Relaxed structures: Ca4Pd4ZnAg

In Ca4Pd4ZnAg, every Ag atom was replaced by Cd or Hg. Each began in the structure of Ca4Pd4ZnAg, and the atoms and the lattice relaxed within its symmetry.

Ca4Pd4ZnCd (C2/m), relaxed in PBEsol:
{"group": "C2/m", "cell": {"a": 7.171, "b": 8.633, "c": 7.173, "beta": 105.73}, "sites": [["Ca", "8j", 0.2473, 0.2003, 0.7476], ["Cd", "2a", 0, 0, 0], ["Pd", "4i", 0.1073, 0.5, 0.8704], ["Pd", "4i", 0.1301, 0, 0.3921], ["Zn", "2d", 0, 0.5, 0.5]]}

Ca4Pd4ZnHg (C2/m), relaxed in PBEsol:
{"group": "C2/m", "cell": {"a": 7.177, "b": 8.565, "c": 7.176, "beta": 104.8}, "sites": [["Ca", "8j", 0.2466, 0.2001, 0.749], ["Hg", "2a", 0, 0, 0], ["Pd", "4i", 0.105, 0.5, 0.868], ["Pd", "4i", 0.1328, 0, 0.3946], ["Zn", "2d", 0, 0.5, 0.5]]}

Ca4Pd4ZnHg (C2/m), relaxed in HSE06:
{"group": "C2/m", "cell": {"a": 7.311, "b": 8.697, "c": 7.311, "beta": 105.63}, "sites": [["Ca", "8j", 0.2462, 0.2002, 0.7492], ["Hg", "2a", 0, 0, 0], ["Pd", "4i", 0.1051, 0.5, 0.868], ["Pd", "4i", 0.1328, 0, 0.3943], ["Zn", "2d", 0, 0.5, 0.5]]}
